Relaxed structures: P-62m SrP(10-10) on I41/amd Mg2NF(101)

2 cells of SrP(10-10) on 4 of Mg2NF(101), with [0001] along [11-1]; the film is strained by −3.2% and −4.3% in the plane and +3.1% along its normal. The learned potential PET-MAD placed the film on the substrate, for up to three pairs of terminations. DFT then relaxed up to 6 Å on each side of the interface, with the rest of the substrate held and the rest of the film rigid, and the same atoms of each slab alone.

The interface (40 F, 80 Mg, 40 N, 48 P and 48 Sr atoms), relaxed in r2SCAN+rVV10:
256
Lattice="-2.0781 5.4084 0 -14.5465 -5.4084 0 0 0 60.48" pbc="T T F"
F -14.551 0.215 6.739
F -10.395 0.215 6.739
F -6.239 0.215 6.739
F -2.083 0.215 6.739
Mg -12.473 -0.011 7.02
Mg -8.317 -0.011 7.02
Mg -4.161 -0.011 7.02
Mg -2.083 5.397 7.02
N -12.473 -1.835 7.796
N -8.316 -1.835 7.796
N -6.239 3.573 7.796
N -2.082 3.573 7.796
Mg -14.55 -2.114 7.876
Mg -10.394 -2.114 7.876
Mg -6.238 -2.114 7.876
Mg -4.16 3.295 7.876
Mg -12.471 -3.795 8.422
Mg -10.393 1.613 8.422
Mg -6.237 1.613 8.422
Mg -2.081 1.613 8.422
N -14.55 -4.143 8.643
N -12.472 1.265 8.643
N -8.316 1.265 8.643
N -4.16 1.265 8.643
Mg -12.47 -0.698 9.57
Mg -8.314 -0.698 9.57
Mg -4.158 -0.698 9.57
Mg -2.08 4.71 9.57
F -14.549 -1.059 9.715
F -10.393 -1.059 9.715
F -6.236 -1.059 9.715
F -4.158 4.349 9.715
F -12.469 -3.314 10.609
F -10.391 2.095 10.609
F -6.235 2.095 10.609
F -2.079 2.095 10.609
Mg -14.548 -3.625 10.732
Mg -10.392 -3.625 10.732
Mg -8.314 1.783 10.732
Mg -4.157 1.783 10.732
N -12.47 -0.177 11.589
N -8.313 -0.177 11.589
N -4.157 -0.177 11.589
N -2.079 5.231 11.589
Mg -14.547 -0.516 11.731
Mg -10.391 -0.516 11.731
Mg -6.235 -0.516 11.731
Mg -2.079 -0.516 11.731
Mg -12.468 -2.145 12.395
Mg -8.312 -2.145 12.395
Mg -6.234 3.263 12.395
Mg -2.078 3.263 12.395
N -14.546 -2.486 12.536
N -10.39 -2.486 12.536
N -8.312 2.923 12.536
N -4.156 2.923 12.536
Mg -14.546 -4.45 13.354
Mg -12.468 0.958 13.354
Mg -8.312 0.958 13.354
Mg -4.156 0.958 13.354
F -14.546 0.618 13.496
F -10.39 0.618 13.496
F -6.234 0.618 13.496
F -2.078 0.618 13.496
F -12.468 -1.687 14.455
F -8.312 -1.687 14.455
F -6.234 3.721 14.455
F -2.078 3.721 14.455
Mg -14.546 -2.028 14.597
Mg -10.39 -2.028 14.597
Mg -6.234 -2.028 14.597
Mg -4.156 3.381 14.597
N -14.546 -3.992 15.414
N -12.468 1.416 15.414
N -8.312 1.416 15.414
N -4.156 1.416 15.414
Mg -12.468 -4.333 15.556
Mg -10.39 1.076 15.556
Mg -6.234 1.076 15.556
Mg -2.078 1.076 15.556
Mg -12.468 -0.548 16.232
Mg -8.312 -0.548 16.232
Mg -4.156 -0.548 16.232
Mg -2.078 4.86 16.232
N -14.546 -0.889 16.374
N -10.39 -0.889 16.374
N -6.234 -0.889 16.374
N -4.156 4.52 16.374
Mg -14.546 -2.853 17.191
Mg -10.39 -2.853 17.191
Mg -8.312 2.555 17.191
Mg -4.156 2.555 17.191
F -12.468 -3.194 17.333
F -10.39 2.215 17.333
F -6.234 2.215 17.333
F -2.078 2.215 17.333
F -12.468 -0.09 18.292
F -8.312 -0.09 18.292
F -4.156 -0.09 18.292
F -2.078 5.318 18.292
Mg -14.546 -0.431 18.434
Mg -10.39 -0.431 18.434
Mg -6.234 -0.431 18.434
Mg -2.078 -0.431 18.434
N -14.546 -2.395 19.251
N -10.39 -2.395 19.251
N -8.312 3.013 19.251
N -4.156 3.013 19.251
Mg -12.468 -2.736 19.393
Mg -8.312 -2.736 19.393
Mg -6.234 2.673 19.393
Mg -2.078 2.673 19.393
Mg -8.307 1.061 20.032
Mg -14.54 -4.344 20.062
Mg -12.474 1.042 20.103
Mg -4.159 1.041 20.111
N -14.553 0.691 20.244
N -10.388 0.696 20.191
N -6.238 0.701 20.231
N -2.066 0.707 20.209
Mg -10.396 -1.256 21.019
Mg -4.164 4.18 21.046
Mg -14.545 -1.292 21.095
Mg -6.238 -1.286 21.089
F -8.287 -1.687 21.201
F -12.49 -1.609 21.239
F -4.174 -1.493 21.205
F -2.067 3.677 21.258
F -8.326 1.728 21.946
F -14.546 -3.725 22.038
F -12.457 1.498 22.13
F -4.113 1.564 22.14
Mg -10.255 1.212 22.214
Mg -1.984 1.28 22.248
Mg -12.562 -4.181 22.322
Mg -6.377 1.257 22.278
N -10.33 -0.821 23.049
N -2.031 -0.716 23.113
Mg -8.282 -1.262 23.222
N -14.592 -0.734 23.221
N -6.323 -0.667 23.235
Mg -12.494 -1.143 23.301
Mg -4.227 -1.046 23.287
Mg -2.055 4.207 23.255
Mg -10.352 -2.82 23.859
Mg -4.211 2.682 23.887
N -6.272 2.45 23.985
N -12.425 -3.034 24.146
N -10.339 2.258 24.065
N -2.099 2.379 24.179
Mg -14.528 -2.564 24.528
Mg -8.311 2.871 24.491
Mg -10.515 0.356 24.662
Mg -2.198 0.482 24.75
F -12.455 0.311 24.928
Mg -14.45 0.473 24.909
Mg -6.247 0.655 24.887
F -4.212 0.367 24.972
F -10.29 -0.815 26.139
F -2.092 -0.478 26.339
Sr -11.571 -2.627 27.066
P -14.379 -1.94 27.235
P -15.255 0.167 27.27
P -7.083 0.704 27.294
P -7.96 2.807 27.323
Sr -2.709 3.409 27.338
Sr -4.208 -0.263 27.401
Sr -10.004 0.862 27.76
Sr -14.776 -4.031 29.662
P -9.832 -3.317 29.672
Sr -7.524 -1.328 29.716
Sr -13.514 -0.429 29.692
P -3.243 1.418 29.683
Sr -6.168 2.236 29.733
P -10.6 -1.239 29.778
P -2.427 -0.681 29.792
Sr -10.139 0.806 31.946
Sr -2.825 3.479 31.936
P -14.398 -2.02 32.104
P -15.26 0.112 32.108
P -7.124 0.684 32.104
P -7.987 2.816 32.108
Sr -11.431 -2.787 32.282
Sr -4.158 -0.083 32.282
Sr -7.795 -1.435 34.317
Sr -0.522 1.269 34.317
P -10.762 -0.666 34.497
P -11.625 1.465 34.495
P -3.489 2.038 34.497
P -4.352 4.17 34.495
Sr -13.759 -0.568 34.685
Sr -6.486 2.136 34.685
P -13.375 -4.705 36.898
Sr -11.176 -2.665 36.898
P -14.25 -2.637 36.898
P -6.101 -2.001 36.898
Sr -3.903 0.039 36.898
P -6.977 0.068 36.898
Sr -9.862 0.917 36.898
Sr -2.589 3.621 36.898
Sr -13.76 -0.567 39.112
Sr -6.486 2.138 39.112
P -10.761 -0.668 39.297
P -11.624 1.464 39.3
P -3.488 2.036 39.297
P -4.35 4.168 39.3
Sr -7.795 -1.435 39.475
Sr -0.521 1.269 39.475
Sr -11.432 -2.787 41.509
Sr -4.159 -0.083 41.509
P -14.399 -2.018 41.69
P -15.261 0.113 41.688
P -7.126 0.686 41.69
P -7.988 2.817 41.688
Sr -10.123 0.784 41.877
Sr -2.849 3.488 41.877
Sr -14.813 -4.017 44.091
P -9.738 -3.353 44.09
P -10.614 -1.284 44.09
Sr -7.54 -1.313 44.091
P -2.465 -0.649 44.09
Sr -13.499 -0.435 44.09
P -3.341 1.42 44.09
Sr -6.226 2.269 44.09
Sr -10.123 0.786 46.304
Sr -2.85 3.49 46.304
P -14.398 -2.02 46.489
P -15.26 0.112 46.493
P -7.124 0.684 46.489
P -7.987 2.816 46.493
Sr -11.431 -2.787 46.667
Sr -4.158 -0.083 46.667
Sr -7.795 -1.435 48.702
Sr -0.522 1.269 48.702
P -10.762 -0.666 48.883
P -11.625 1.465 48.88
P -3.489 2.038 48.883
P -4.352 4.17 48.88
Sr -13.759 -0.568 49.07
Sr -6.486 2.136 49.07
Sr -9.84 0.9 51.229
Sr -2.567 3.604 51.229
Sr -11.159 -2.678 51.286
P -14.212 -2.621 51.347
Sr -3.885 0.026 51.286
P -6.939 0.083 51.347
P -13.403 -4.711 51.353
P -6.129 -2.007 51.353
Sr -13.658 -0.52 53.498
Sr -6.385 2.184 53.498
P -10.794 -0.639 53.592
P -11.579 1.435 53.569
P -3.521 2.065 53.592
P -4.306 4.139 53.569
Sr -8.063 -1.517 53.789
Sr -0.79 1.188 53.789

The strained slab of P-62m SrP(10-10) alone (48 P and 48 Sr atoms), relaxed in r2SCAN+rVV10:
96
Lattice="-2.0781 5.4084 0 -14.5465 -5.4084 0 0 0 40.32" pbc="T T F"
Sr -11.672 -2.857 6.878
Sr -4.4 -0.153 6.878
P -14.402 -1.983 7.043
P -7.129 0.722 7.043
P -15.203 0.103 7.067
P -7.932 2.808 7.069
Sr -9.99 0.848 7.196
Sr -2.716 3.552 7.196
P -9.751 -3.344 9.301
P -10.556 -1.264 9.305
P -2.477 -0.64 9.3
P -3.282 1.44 9.305
Sr -14.77 -4.017 9.36
Sr -7.497 -1.313 9.36
Sr -13.459 -0.441 9.417
Sr -6.186 2.263 9.417
Sr -10.106 0.796 11.568
Sr -2.833 3.501 11.568
P -14.384 -2.013 11.773
P -15.247 0.118 11.776
P -7.111 0.691 11.773
P -7.974 2.823 11.776
Sr -11.418 -2.781 11.951
Sr -4.145 -0.076 11.951
Sr -7.782 -1.429 13.985
Sr -0.509 1.275 13.985
P -10.749 -0.659 14.166
P -11.611 1.472 14.163
P -3.476 2.045 14.166
P -4.338 4.176 14.163
Sr -13.746 -0.562 14.353
Sr -6.473 2.142 14.353
P -13.361 -4.698 16.566
Sr -11.163 -2.658 16.567
P -14.237 -2.63 16.566
P -6.088 -1.994 16.566
Sr -3.889 0.046 16.567
P -6.964 0.074 16.566
Sr -9.849 0.923 16.566
Sr -2.576 3.627 16.566
Sr -13.746 -0.56 18.78
Sr -6.473 2.144 18.78
P -10.748 -0.661 18.965
P -11.61 1.47 18.969
P -3.474 2.043 18.965
P -4.337 4.175 18.969
Sr -7.781 -1.429 19.143
Sr -0.508 1.276 19.143
Sr -11.419 -2.781 21.178
Sr -4.146 -0.077 21.178
P -14.386 -2.012 21.358
P -15.248 0.12 21.356
P -7.112 0.693 21.358
P -7.975 2.824 21.356
Sr -10.109 0.79 21.546
Sr -2.836 3.494 21.546
Sr -14.799 -4.01 23.759
P -9.725 -3.346 23.759
P -10.6 -1.278 23.759
Sr -7.526 -1.306 23.759
P -2.451 -0.642 23.759
Sr -13.486 -0.429 23.759
P -3.327 1.426 23.759
Sr -6.212 2.275 23.759
Sr -10.11 0.792 25.973
Sr -2.836 3.496 25.973
P -14.384 -2.013 26.158
P -15.247 0.118 26.161
P -7.111 0.691 26.158
P -7.974 2.823 26.161
Sr -11.418 -2.781 26.336
Sr -4.145 -0.076 26.336
Sr -7.782 -1.429 28.37
Sr -0.509 1.275 28.37
P -11.611 1.472 28.549
P -4.338 4.176 28.549
P -10.749 -0.659 28.551
P -3.476 2.045 28.551
Sr -13.746 -0.562 28.738
Sr -6.473 2.142 28.738
Sr -9.826 0.906 30.897
Sr -2.553 3.611 30.897
P -13.389 -4.704 31.022
Sr -11.145 -2.671 30.954
P -14.199 -2.615 31.015
P -6.116 -2 31.022
Sr -3.872 0.033 30.954
P -6.926 0.09 31.015
Sr -13.645 -0.513 33.166
P -11.566 1.441 33.238
Sr -6.371 2.191 33.166
P -4.293 4.146 33.238
P -10.781 -0.632 33.26
P -3.508 2.072 33.26
Sr -8.05 -1.51 33.458
Sr -0.776 1.194 33.458
